Relaxed structures: R-3c Ni3C(10-14) on Fm-3m LaMg3(111)

4 cells of Ni3C(10-14) on 5 of LaMg3(111), with [1-210] along [1-21]; the film is strained by +0.6% and −2.4% in the plane and +0.8% along its normal. The learned potential PET-MAD placed the film on the substrate, for up to three pairs of terminations. DFT then relaxed up to 6 Å on each side of the interface, with the rest of the substrate held and the rest of the film rigid, and the same atoms of each slab alone.

The interface (40 C, 15 La, 45 Mg and 120 Ni atoms), relaxed in r2SCAN+rVV10:
220
Lattice="0 9.1483 0 -13.2045 -4.5742 0 0 0 38.4" pbc="T T F"
Mg -7.921 -1.518 7.266
Mg -10.562 3.056 7.266
Mg -5.28 3.056 7.266
Mg 0.001 3.056 7.266
Mg -2.64 7.63 7.266
Mg -13.203 -4.567 7.83
Mg -10.562 0.007 7.83
Mg -5.28 0.007 7.83
Mg -7.921 4.581 7.83
Mg -2.639 4.581 7.83
La -10.562 -3.042 9.001
La -7.921 1.533 9.001
La -2.64 1.533 9.001
La -5.281 6.107 9.001
La 0.001 6.107 9.001
Mg -13.202 -1.518 10.223
Mg -7.92 -1.518 10.223
Mg -10.561 3.056 10.223
Mg -5.279 3.056 10.223
Mg -2.638 7.63 10.223
Mg -10.562 0.001 11.197
Mg -5.28 0 11.197
Mg 0.001 0 11.197
Mg -7.921 4.575 11.197
Mg -2.64 4.575 11.197
Mg -10.564 -3.049 12.285
Mg -7.923 1.525 12.285
Mg -2.641 1.525 12.285
Mg -5.282 6.099 12.285
Mg 0 6.099 12.285
La -7.923 -1.525 13.363
La -10.564 3.049 13.363
La -5.282 3.049 13.363
La 0 3.049 13.363
La -2.641 7.624 13.363
Mg -5.302 0.019 14.157
Mg -2.6 4.565 14.167
Mg -7.948 4.584 14.647
Mg -10.555 0.084 14.665
Mg -13.179 4.567 14.701
Mg -10.587 -2.876 15.192
Mg -5.133 5.836 15.323
Mg -2.755 1.357 15.373
Mg -13.165 1.51 15.489
Mg -7.929 1.494 15.459
Mg -5.458 2.678 16.61
Mg -8.565 -1.305 16.692
Mg -12.556 -1.255 16.765
Mg -10.477 3.99 16.75
Mg -2.375 7.382 16.797
La -5.287 -0.678 17.181
La -2.668 4.14 17.241
La -0.572 0.506 18.106
La -7.431 4.941 18.069
La -10.411 1.364 18.282
Mg -10.601 -2.834 18.672
Mg -3.706 1.55 18.795
C -12.876 -1.764 18.913
C -3.051 -0.689 18.931
Mg -7.191 0.948 18.887
C -9.666 3.922 18.904
Mg -0.405 5.266 18.933
Mg -4.025 6.288 19.109
Ni -8.164 -1.511 19.277
C -6.382 -1.163 19.597
C -13.028 3.082 19.627
Ni -4.915 3.888 19.613
C -9.862 -0.97 19.65
C -6.596 3.127 19.728
C -3.086 3.485 19.656
Ni -11.398 3.946 19.687
Ni -1.673 7.319 19.685
Ni -1.405 2.772 19.788
Ni -11.659 -0.651 19.854
Ni -4.74 -0.477 19.937
Ni -8.406 2.832 19.907
Ni -12.49 -2.829 20.524
Ni -9.259 4.977 20.504
Ni -6.103 6.374 20.462
Ni -2.494 0.255 20.594
Ni -9.122 0.38 20.642
Ni -2.46 4.94 20.581
Ni -12.274 1.809 20.684
Ni -5.677 1.83 20.679
Ni -10.088 -1.904 21.308
Ni -6.823 -0.468 21.34
Ni -3.448 2.65 21.341
Ni -6.838 4.089 21.339
Ni -0.203 8.617 21.273
Ni -10.138 2.629 21.474
Ni -0.227 4.092 21.485
Ni -3.488 7.229 21.478
Ni -4.541 4.835 22.128
C -12.783 -3.578 22.199
C -2.842 1.102 22.216
Ni -7.801 1.89 22.227
Ni -1.186 1.897 22.204
Ni -11.118 4.806 22.182
C -6.199 5.639 22.192
C -9.491 5.692 22.203
C -2.899 5.689 22.243
Ni -1.212 6.476 22.213
Ni -7.842 -2.656 22.253
Ni -11.117 0.218 22.277
Ni -4.49 0.256 22.288
C -12.795 1.023 22.291
C -6.168 1.03 22.274
C -9.498 1.127 22.294
Ni -12.07 -2.013 23.022
Ni -2.139 -0.44 23.042
Ni -5.458 2.608 23.044
Ni -8.786 4.132 23.012
Ni -2.205 4.129 23.035
Ni -5.48 7.165 23.017
Ni -8.765 -0.436 23.055
Ni -12.09 2.594 23.056
Ni -13.105 -4.245 23.896
Ni -9.823 -2.759 23.894
Ni -6.525 0.319 23.926
Ni -3.197 1.821 23.898
Ni -6.509 4.901 23.882
Ni -3.214 6.374 23.937
Ni -13.13 0.33 23.959
Ni -9.821 1.81 23.962
Ni -7.475 -2.034 24.712
C -12.431 -1.216 24.71
C -9.129 -1.217 24.71
C -5.829 -1.216 24.71
Ni -10.782 -0.399 24.709
Ni -4.179 -0.399 24.709
Ni -7.475 2.54 24.712
Ni -0.873 2.54 24.712
C -12.431 3.358 24.71
C -9.129 3.357 24.71
C -5.829 3.358 24.71
C -2.527 3.357 24.71
Ni -10.782 4.175 24.709
Ni -4.179 4.175 24.709
Ni -0.873 7.114 24.712
C -2.527 7.931 24.71
Ni -11.752 -2.754 25.532
Ni -8.458 0.325 25.531
Ni -1.856 0.325 25.531
Ni -11.752 1.82 25.532
Ni -5.15 1.82 25.532
Ni -8.458 4.899 25.531
Ni -1.856 4.899 25.531
Ni -5.15 6.394 25.532
Ni -9.486 -1.975 26.382
Ni -12.789 -0.455 26.382
Ni -6.186 -0.455 26.382
Ni -9.486 2.599 26.382
Ni -2.883 2.599 26.382
Ni -12.789 4.119 26.382
Ni -6.186 4.119 26.382
Ni -2.883 7.173 26.382
C -12.094 -3.485 27.207
Ni -10.452 0.25 27.192
Ni -3.85 0.25 27.192
C -12.094 1.09 27.207
C -8.794 1.054 27.207
C -5.491 1.089 27.207
C -2.191 1.054 27.207
Ni -7.151 1.894 27.192
Ni -0.549 1.894 27.192
Ni -10.452 4.825 27.192
Ni -3.85 4.825 27.192
C -8.794 5.629 27.207
C -2.191 5.629 27.207
C -5.491 5.664 27.207
Ni -7.151 6.468 27.192
Ni -0.549 6.468 27.192
Ni -11.446 -1.935 28.034
Ni -8.142 -0.494 28.034
Ni -1.54 -0.494 28.034
Ni -11.446 2.64 28.034
Ni -4.844 2.64 28.034
Ni -8.142 4.08 28.034
Ni -1.54 4.08 28.034
Ni -4.844 7.214 28.034
Ni -12.451 -4.259 28.841
Ni -9.151 -2.744 28.841
Ni -12.451 0.315 28.841
Ni -5.849 0.315 28.841
Ni -9.151 1.83 28.841
Ni -2.549 1.83 28.841
Ni -5.849 4.889 28.841
Ni -2.549 6.404 28.841
Ni -6.807 -2.068 29.723
Ni -10.109 -0.363 29.718
Ni -3.507 -0.363 29.718
Ni -6.807 2.506 29.723
Ni -0.205 2.506 29.723
Ni -10.109 4.211 29.718
Ni -3.507 4.211 29.718
Ni -0.205 7.08 29.723
C -11.764 -1.225 29.794
C -8.462 -1.205 29.791
C -5.162 -1.225 29.794
C -11.764 3.349 29.794
C -5.162 3.349 29.794
C -8.462 3.369 29.791
C -1.86 3.369 29.791
C -1.86 7.943 29.791
Ni -11.058 -2.75 30.459
Ni -7.761 0.321 30.458
Ni -1.159 0.321 30.458
Ni -11.058 1.824 30.459
Ni -4.456 1.824 30.459
Ni -7.761 4.896 30.458
Ni -1.159 4.896 30.458
Ni -4.456 6.398 30.459
Ni -8.862 -2.263 31.175
Ni -12.165 -0.163 31.173
Ni -5.562 -0.163 31.173
Ni -8.862 2.312 31.175
Ni -2.26 2.312 31.175
Ni -12.165 4.411 31.173
Ni -5.562 4.411 31.173
Ni -2.26 6.886 31.175

The strained slab of R-3c Ni3C(10-14) alone (40 C and 120 Ni atoms), relaxed in r2SCAN+rVV10:
160
Lattice="0 9.1483 0 -13.2045 -4.5742 0 0 0 25.6" pbc="T T F"
C -13.067 -1.28 7.098
C -6.465 -1.28 7.098
C -9.765 -1.159 7.103
C -13.067 3.294 7.098
C -6.465 3.294 7.098
C -9.765 3.416 7.103
C -3.163 3.415 7.103
C -3.163 7.99 7.103
Ni -8.144 -1.914 7.232
Ni -11.445 -0.527 7.23
Ni -4.843 -0.528 7.23
Ni -8.144 2.66 7.232
Ni -1.542 2.66 7.232
Ni -11.445 4.047 7.23
Ni -4.843 4.047 7.23
Ni -1.542 7.234 7.232
Ni -12.366 -2.766 7.888
Ni -9.063 0.328 7.887
Ni -2.461 0.328 7.887
Ni -12.366 1.808 7.888
Ni -5.764 1.808 7.887
Ni -9.062 4.902 7.887
Ni -2.46 4.902 7.887
Ni -5.764 6.382 7.887
Ni -10.125 -1.987 8.721
Ni -6.823 -0.453 8.719
Ni -10.125 2.587 8.721
Ni -3.523 2.587 8.721
Ni -6.822 4.121 8.72
Ni -0.22 4.121 8.72
Ni -3.523 7.161 8.72
Ni -0.22 8.695 8.72
C -12.751 -3.498 9.551
Ni -7.8 -2.69 9.586
Ni -11.101 0.249 9.584
Ni -4.499 0.249 9.584
C -12.751 1.076 9.551
C -9.451 1.059 9.55
C -6.149 1.076 9.55
C -2.849 1.059 9.55
Ni -7.8 1.884 9.586
Ni -1.198 1.884 9.586
Ni -11.101 4.823 9.584
Ni -4.499 4.823 9.584
C -9.451 5.633 9.55
C -2.849 5.633 9.55
C -6.149 5.65 9.551
Ni -1.198 6.459 9.586
Ni -12.06 -1.964 10.372
Ni -8.761 -0.477 10.372
Ni -2.159 -0.477 10.372
Ni -12.06 2.61 10.372
Ni -5.458 2.61 10.372
Ni -8.761 4.097 10.372
Ni -2.159 4.097 10.372
Ni -5.458 7.185 10.372
Ni -13.102 -4.246 11.24
Ni -9.8 -2.765 11.24
Ni -13.102 0.328 11.24
Ni -6.499 0.328 11.24
Ni -9.8 1.809 11.24
Ni -3.198 1.809 11.24
Ni -6.499 4.902 11.241
Ni -3.198 6.383 11.24
C -12.422 -1.219 12.048
C -9.121 -1.22 12.048
C -5.82 -1.219 12.048
Ni -10.774 -0.402 12.048
Ni -4.171 -0.402 12.048
C -12.422 3.355 12.048
C -9.121 3.355 12.048
C -5.82 3.355 12.048
C -2.519 3.355 12.048
Ni -10.774 4.172 12.048
Ni -4.171 4.172 12.048
C -2.519 7.929 12.048
Ni -7.467 -2.037 12.05
Ni -7.467 2.537 12.05
Ni -0.864 2.537 12.05
Ni -0.864 7.111 12.05
Ni -11.744 -2.757 12.871
Ni -8.45 0.322 12.869
Ni -1.848 0.322 12.869
Ni -11.744 1.817 12.871
Ni -5.142 1.817 12.871
Ni -8.45 4.896 12.869
Ni -1.848 4.896 12.869
Ni -5.142 6.391 12.871
Ni -9.477 -1.978 13.72
Ni -12.78 -0.458 13.72
Ni -6.178 -0.458 13.72
Ni -9.477 2.597 13.72
Ni -2.875 2.597 13.72
Ni -12.78 4.116 13.72
Ni -6.178 4.116 13.72
Ni -2.875 7.171 13.72
C -12.085 -3.487 14.545
Ni -10.444 0.248 14.53
Ni -3.842 0.248 14.53
C -12.085 1.087 14.545
C -8.785 1.052 14.545
C -5.483 1.087 14.545
C -2.183 1.052 14.545
Ni -7.143 1.891 14.53
Ni -0.541 1.891 14.53
Ni -10.444 4.822 14.53
Ni -3.842 4.822 14.53
C -8.785 5.626 14.545
C -2.183 5.626 14.545
C -5.483 5.661 14.545
Ni -7.143 6.465 14.53
Ni -0.541 6.465 14.53
Ni -11.438 -1.937 15.372
Ni -8.134 -0.496 15.373
Ni -1.532 -0.496 15.373
Ni -11.438 2.637 15.372
Ni -4.836 2.637 15.372
Ni -8.134 4.078 15.373
Ni -1.532 4.078 15.373
Ni -4.836 7.211 15.372
Ni -12.443 -4.262 16.179
Ni -9.143 -2.747 16.179
Ni -12.443 0.312 16.179
Ni -5.841 0.312 16.179
Ni -9.143 1.827 16.179
Ni -2.541 1.827 16.179
Ni -5.841 4.886 16.179
Ni -2.541 6.402 16.179
Ni -6.799 -2.071 17.061
C -11.756 -1.228 17.132
C -8.454 -1.208 17.13
C -5.153 -1.228 17.132
Ni -10.101 -0.366 17.056
Ni -3.499 -0.366 17.056
Ni -6.799 2.503 17.061
Ni -0.197 2.503 17.061
C -11.756 3.346 17.132
C -5.153 3.346 17.132
C -8.454 3.366 17.13
C -1.852 3.366 17.13
Ni -10.101 4.208 17.056
Ni -3.499 4.208 17.056
Ni -0.197 7.077 17.061
C -1.852 7.941 17.13
Ni -11.05 -2.753 17.797
Ni -7.753 0.319 17.797
Ni -1.15 0.319 17.797
Ni -11.05 1.821 17.797
Ni -4.448 1.821 17.797
Ni -7.753 4.893 17.797
Ni -1.15 4.893 17.797
Ni -4.448 6.395 17.797
Ni -8.854 -2.265 18.513
Ni -12.156 -0.166 18.511
Ni -5.554 -0.166 18.511
Ni -8.854 2.309 18.513
Ni -2.252 2.309 18.513
Ni -12.156 4.408 18.511
Ni -5.554 4.408 18.511
Ni -2.252 6.883 18.513

The interface (40 C, 15 La, 45 Mg and 120 Ni atoms), relaxed in r2SCAN+rVV10:
220
Lattice="0 9.1483 0 -13.2045 -4.5742 0 0 0 38.4" pbc="T T F"
Mg -10.559 -3.044 6.892
Mg -13.2 1.53 6.892
Mg -7.919 1.53 6.892
Mg -2.637 1.53 6.892
Mg -5.278 6.104 6.892
Mg -13.199 -1.523 8.14
Mg -7.917 -1.523 8.14
Mg -10.558 3.052 8.14
Mg -5.276 3.052 8.14
Mg -2.635 7.626 8.14
Mg -13.2 -4.572 8.419
Mg -10.559 0.003 8.419
Mg -5.277 0.003 8.419
Mg -7.918 4.577 8.419
Mg -2.636 4.577 8.419
La -10.562 -3.042 9.975
La -13.202 1.532 9.975
La -7.921 1.532 9.975
La -2.639 1.532 9.975
La -5.28 6.107 9.975
Mg -13.2 -1.52 11.175
Mg -7.918 -1.52 11.175
Mg -10.559 3.055 11.175
Mg -5.277 3.055 11.175
Mg -2.636 7.629 11.175
Mg -10.564 0 12.156
Mg -5.282 0 12.156
Mg 0 0 12.156
Mg -7.923 4.574 12.156
Mg -2.641 4.574 12.156
Mg -10.564 -3.049 13.234
Mg -7.923 1.525 13.234
Mg -2.641 1.525 13.234
Mg -5.282 6.099 13.234
Mg 0 6.099 13.234
La -10.554 3.042 14.342
La -13.173 -1.501 14.4
La -7.931 -1.515 14.475
La -5.276 3.074 14.516
La -2.634 7.659 14.479
Mg -13.118 -4.533 15.407
Mg -10.569 0.047 15.408
Mg -8 4.541 15.437
Mg -2.581 4.609 15.43
Mg -5.285 0.023 15.465
Mg -2.533 1.541 16.139
Mg -13.148 1.599 16.186
Mg -10.564 -2.987 16.324
Mg -5.475 6.174 16.286
Mg -7.93 1.406 16.502
Mg -10.544 3.05 17.528
Mg -4.2 3.606 17.803
Mg -3.016 6.486 17.825
La -0.915 3.69 18.536
Mg -7.484 -1.153 18.669
La -10.714 0.126 18.686
La -4.444 0.485 18.695
La -7.372 4.11 18.686
La -0.624 8.654 18.652
Mg -10.673 5.266 19.255
C -3.153 2.598 19.55
Ni -8.134 1.374 19.83
C -9.732 2.265 19.848
C -13.053 1.925 19.897
C -6.406 2.01 20.017
C -3.213 6.857 19.99
C -0.111 1.876 20.121
Ni -11.481 2.845 20.05
Ni -1.627 6.009 20.118
C -6.617 6.471 20.07
Ni -5.01 7.28 20.077
C -9.906 -2.094 20.192
Ni -4.896 2.975 20.194
Ni -11.729 -1.807 20.34
Ni -1.888 1.46 20.292
Ni -8.384 6.071 20.356
Ni -2.662 -0.833 20.937
Ni -6.167 0.397 20.883
Ni -12.568 0.51 20.939
Ni -9.254 3.699 20.927
Ni -2.707 3.808 20.908
Ni -12.525 -4.057 21.037
Ni -9.018 -0.752 20.991
Ni -5.831 5.12 21.022
Ni -10.169 1.418 21.614
Ni -6.95 2.825 21.672
Ni -3.614 6.026 21.704
Ni -0.302 7.408 21.651
Ni -10.275 -3.131 21.843
Ni -6.884 -1.812 21.796
Ni -3.717 1.399 21.799
Ni -0.438 2.854 21.784
Ni -4.662 -1.005 22.596
Ni -11.234 -0.938 22.625
C -12.933 -0.199 22.637
C -6.328 -0.217 22.636
C -9.603 -0.062 22.615
C -3.058 -0.111 22.619
Ni -1.365 0.635 22.634
Ni -11.252 3.548 22.601
Ni -4.644 3.578 22.623
C -6.329 4.334 22.619
C -9.639 4.435 22.627
C -3.026 4.484 22.613
Ni -7.956 5.196 22.646
Ni -1.348 5.258 22.605
Ni -7.934 0.713 22.688
C -12.942 4.313 22.651
Ni -12.237 -3.232 23.424
Ni -8.901 -1.649 23.419
Ni -5.611 1.339 23.417
Ni -12.211 1.36 23.409
Ni -8.915 2.897 23.417
Ni -2.344 2.898 23.403
Ni -5.596 5.892 23.441
Ni -2.308 7.479 23.411
Ni -6.651 -0.907 24.313
Ni -9.971 0.605 24.293
Ni -3.358 0.582 24.31
Ni -6.672 3.639 24.29
Ni -0.067 3.663 24.3
Ni -9.968 5.162 24.301
Ni -3.348 5.16 24.297
Ni -0.071 8.227 24.318
C -12.571 -2.449 25.093
C -9.269 -2.45 25.093
Ni -10.922 -1.633 25.093
Ni -7.615 1.306 25.096
Ni -1.013 1.306 25.096
C -12.571 2.125 25.093
C -9.269 2.124 25.093
C -5.969 2.125 25.093
C -2.667 2.124 25.093
Ni -10.922 2.942 25.093
Ni -4.319 2.942 25.093
Ni -7.615 5.881 25.096
Ni -1.013 5.881 25.096
C -5.969 6.699 25.093
C -2.667 6.698 25.093
Ni -4.319 7.516 25.093
Ni -11.893 -3.988 25.916
Ni -8.598 -0.909 25.914
Ni -11.893 0.586 25.916
Ni -5.29 0.587 25.916
Ni -8.598 3.666 25.914
Ni -1.996 3.666 25.914
Ni -5.29 5.161 25.916
Ni -1.996 8.24 25.914
Ni -9.626 -3.208 26.765
Ni -12.929 -1.688 26.765
Ni -6.326 -1.688 26.765
Ni -9.626 1.366 26.765
Ni -3.023 1.366 26.765
Ni -12.929 2.886 26.765
Ni -6.326 2.886 26.765
Ni -3.023 5.94 26.765
Ni -10.592 -0.983 27.575
Ni -3.99 -0.983 27.575
C -8.934 -0.179 27.59
C -2.331 -0.179 27.59
C -12.234 -0.144 27.59
C -5.631 -0.144 27.59
Ni -7.291 0.661 27.575
Ni -0.689 0.661 27.575
Ni -10.592 3.591 27.575
Ni -3.99 3.591 27.575
C -12.234 4.43 27.59
C -8.934 4.395 27.59
C -5.631 4.43 27.59
C -2.331 4.395 27.59
Ni -7.291 5.235 27.575
Ni -0.689 5.235 27.575
Ni -11.586 -3.168 28.417
Ni -8.282 -1.727 28.418
Ni -11.586 1.406 28.417
Ni -4.984 1.406 28.417
Ni -8.282 2.847 28.418
Ni -1.68 2.847 28.418
Ni -4.984 5.981 28.417
Ni -1.68 7.421 28.418
Ni -12.591 -0.918 29.224
Ni -5.989 -0.918 29.224
Ni -9.291 0.597 29.225
Ni -2.689 0.597 29.225
Ni -12.591 3.656 29.224
Ni -5.989 3.656 29.224
Ni -9.291 5.171 29.225
Ni -2.689 5.171 29.225
Ni -10.249 -1.596 30.101
Ni -6.947 1.273 30.106
Ni -0.345 1.273 30.106
Ni -10.249 2.978 30.101
Ni -3.647 2.978 30.101
Ni -6.947 5.847 30.106
Ni -0.345 5.847 30.106
Ni -3.647 7.552 30.101
C -11.904 -2.458 30.177
C -8.602 -2.438 30.175
C -11.904 2.116 30.177
C -8.602 2.136 30.175
C -5.302 2.116 30.177
C -2 2.136 30.175
C -5.302 6.69 30.177
C -2 6.71 30.175
Ni -7.901 -0.912 30.842
Ni -11.198 0.591 30.843
Ni -4.596 0.591 30.843
Ni -7.901 3.662 30.842
Ni -1.299 3.662 30.842
Ni -11.198 5.165 30.843
Ni -4.596 5.165 30.843
Ni -1.299 8.236 30.842
Ni -12.305 -1.397 31.556
Ni -5.702 -1.397 31.556
Ni -9.002 1.078 31.558
Ni -2.4 1.078 31.558
Ni -12.305 3.178 31.556
Ni -5.702 3.178 31.556
Ni -9.002 5.652 31.558
Ni -2.4 5.652 31.558

The interface (40 C, 15 La, 45 Mg and 120 Ni atoms), relaxed in r2SCAN+rVV10:
220
Lattice="0 9.1483 0 -13.2045 -4.5742 0 0 0 38.4" pbc="T T F"
Mg -7.921 -1.518 7.269
Mg -10.562 3.056 7.269
Mg -5.28 3.056 7.269
Mg 0.001 3.056 7.269
Mg -2.64 7.63 7.269
Mg -13.203 -4.567 7.834
Mg -10.562 0.007 7.834
Mg -5.28 0.007 7.834
Mg -7.921 4.581 7.834
Mg -2.639 4.581 7.834
La -10.562 -3.042 9.004
La -7.921 1.533 9.004
La -2.64 1.533 9.004
La -5.281 6.107 9.004
La 0.001 6.107 9.004
Mg -13.202 -1.518 10.226
Mg -7.92 -1.518 10.226
Mg -10.561 3.056 10.226
Mg -5.279 3.056 10.226
Mg -2.638 7.63 10.226
Mg -10.562 0.001 11.2
Mg -5.28 0 11.2
Mg 0.001 0 11.2
Mg -7.921 4.575 11.2
Mg -2.64 4.575 11.2
Mg -10.564 -3.049 12.288
Mg -7.923 1.525 12.288
Mg -2.641 1.525 12.288
Mg -5.282 6.099 12.288
Mg 0 6.099 12.288
La -7.923 -1.525 13.366
La -10.564 3.049 13.366
La -5.282 3.049 13.366
La 0 3.049 13.366
La -2.641 7.624 13.366
Mg -10.572 0.023 14.198
Mg -7.916 4.563 14.494
Mg -0.008 -0.003 14.75
Mg -2.616 4.577 14.723
Mg -5.293 0.004 14.75
Mg -5.24 6.07 15.257
Mg -10.52 -3.124 15.424
Mg -8.008 1.518 15.444
Mg -2.659 1.502 15.362
Mg -0.024 6.113 15.605
Mg -7.763 -1.763 16.586
Mg -10.578 3.123 16.593
Mg -4.884 3.21 16.555
Mg -0.414 3.024 16.721
Mg -2.734 7.952 16.899
La -10.624 -0.339 17.215
La -7.629 4.38 17.777
Mg -5.274 6.519 18.129
La -5.969 0.478 18.207
La -12.914 -4.46 18.281
La -2.682 4.857 18.419
Mg -2.804 1.576 18.611
Mg -9.752 -2.818 18.821
Mg -12.864 0.993 18.829
Mg -9.316 1.901 18.87
Ni -4.929 3.745 19.144
Ni -7.384 -1.968 19.437
Ni -1.439 7.356 19.351
Ni -3.664 -0.787 19.523
Ni -0.532 2.829 19.459
Ni -10.454 4.069 19.559
Ni -10.391 -0.331 19.706
Ni -7.027 2.575 19.746
Ni -11.566 -2.775 20.506
Ni -8.107 0.373 20.462
Ni -1.499 0.477 20.527
Ni -4.744 1.675 20.462
Ni -8.148 4.894 20.497
Ni -4.913 6.266 20.515
Ni -11.322 1.775 20.573
Ni -1.454 5.08 20.653
C -4.217 3.398 20.938
C -7.485 -1.212 21.131
Ni -5.806 -0.443 21.134
Ni -2.535 2.636 21.122
C -0.932 7.959 21.077
C -4.205 -1.328 21.203
Ni -12.396 -0.361 21.233
C -10.779 3.373 21.229
C -0.867 3.407 21.184
Ni -12.449 4.166 21.236
Ni -9.145 -2.037 21.251
C -10.818 -1.287 21.263
Ni -9.094 2.554 21.346
C -7.473 3.385 21.335
Ni -5.833 4.184 21.369
Ni -2.548 7.085 21.459
Ni -3.518 0.266 22.014
Ni -0.233 1.862 22.044
Ni -3.509 4.827 22.016
Ni -10.114 4.919 22.031
Ni -6.85 6.404 22.029
Ni -0.138 6.5 22.039
Ni -10.049 0.259 22.11
Ni -6.731 1.8 22.082
Ni -4.446 2.626 22.829
Ni -7.772 -0.502 22.885
Ni -1.193 4.079 22.934
Ni -4.549 7.162 22.945
Ni -1.187 8.651 22.898
Ni -11.131 -1.948 22.963
Ni -11.089 2.656 22.952
Ni -7.829 4.096 23.002
C -10.446 -3.51 23.722
Ni -8.801 -2.677 23.741
Ni -5.478 0.237 23.723
Ni -12.098 0.267 23.729
C -7.129 1.044 23.726
C -10.444 1.076 23.726
C -3.849 1.08 23.683
C -0.56 1.061 23.707
Ni -8.778 1.862 23.749
Ni -2.203 1.881 23.7
Ni -12.107 4.843 23.739
Ni -5.497 4.819 23.745
C -3.842 5.616 23.708
C -7.141 5.665 23.724
C -0.539 5.653 23.697
Ni -2.194 6.438 23.774
Ni -13.072 -1.977 24.54
Ni -6.461 -1.961 24.54
Ni -3.163 -0.465 24.525
Ni -13.059 2.609 24.533
Ni -6.429 2.588 24.54
Ni -9.77 4.105 24.543
Ni -3.159 4.087 24.527
Ni -9.746 -0.461 24.552
Ni -10.783 -2.763 25.398
Ni -7.492 0.318 25.395
Ni -0.89 0.318 25.395
Ni -10.783 1.812 25.398
Ni -4.181 1.812 25.398
Ni -7.492 4.892 25.395
Ni -0.89 4.892 25.395
Ni -4.181 6.386 25.398
Ni -8.46 -2.037 26.219
C -10.115 -1.22 26.216
C -6.814 -1.219 26.217
Ni -11.767 -0.402 26.216
Ni -5.165 -0.402 26.216
Ni -8.46 2.537 26.219
Ni -1.858 2.537 26.219
C -10.115 3.355 26.216
C -6.814 3.355 26.217
C -3.513 3.354 26.216
C -0.212 3.355 26.217
Ni -11.767 4.172 26.216
Ni -5.165 4.172 26.216
Ni -1.858 7.111 26.219
C -3.513 7.929 26.216
C -0.212 7.93 26.217
Ni -12.732 -2.76 27.026
Ni -9.434 0.322 27.027
Ni -2.832 0.322 27.027
Ni -12.732 1.814 27.026
Ni -6.13 1.814 27.026
Ni -9.434 4.896 27.027
Ni -2.832 4.896 27.027
Ni -6.13 6.388 27.026
Ni -10.469 -1.966 27.891
Ni -7.17 -0.471 27.891
Ni -10.469 2.608 27.891
Ni -3.867 2.608 27.891
Ni -7.17 4.103 27.891
Ni -0.568 4.103 27.891
Ni -3.867 7.183 27.891
Ni -0.568 8.677 27.891
C -13.088 -3.505 28.706
Ni -8.138 -2.685 28.676
Ni -11.439 0.247 28.677
Ni -4.837 0.247 28.677
C -13.088 1.07 28.706
C -9.788 1.066 28.709
C -6.486 1.07 28.706
C -3.186 1.066 28.709
Ni -8.138 1.89 28.676
Ni -1.536 1.889 28.676
Ni -11.439 4.822 28.677
Ni -4.837 4.822 28.677
C -9.788 5.641 28.709
C -6.486 5.644 28.706
C -3.186 5.641 28.709
Ni -1.536 6.464 28.676
Ni -12.403 -1.992 29.563
Ni -5.801 -1.992 29.563
Ni -9.101 -0.446 29.563
Ni -2.499 -0.446 29.563
Ni -12.403 2.582 29.563
Ni -5.801 2.582 29.563
Ni -9.101 4.128 29.563
Ni -2.499 4.128 29.563
Ni -10.158 -2.773 30.382
Ni -6.859 0.335 30.378
Ni -0.257 0.335 30.378
Ni -10.158 1.801 30.382
Ni -3.555 1.801 30.382
Ni -6.859 4.909 30.378
Ni -0.257 4.909 30.378
Ni -3.555 6.376 30.382
Ni -7.787 -1.926 31.052
Ni -11.088 -0.51 31.051
Ni -4.485 -0.51 31.051
Ni -7.787 2.648 31.052
Ni -1.185 2.648 31.052
Ni -11.088 4.064 31.051
Ni -4.485 4.064 31.051
Ni -1.185 7.222 31.052
C -9.465 -1.277 31.177
C -12.768 -1.157 31.177
C -6.166 -1.157 31.177
C -9.465 3.297 31.177
C -2.863 3.297 31.177
C -12.768 3.417 31.177
C -6.166 3.417 31.177
C -2.863 7.871 31.177
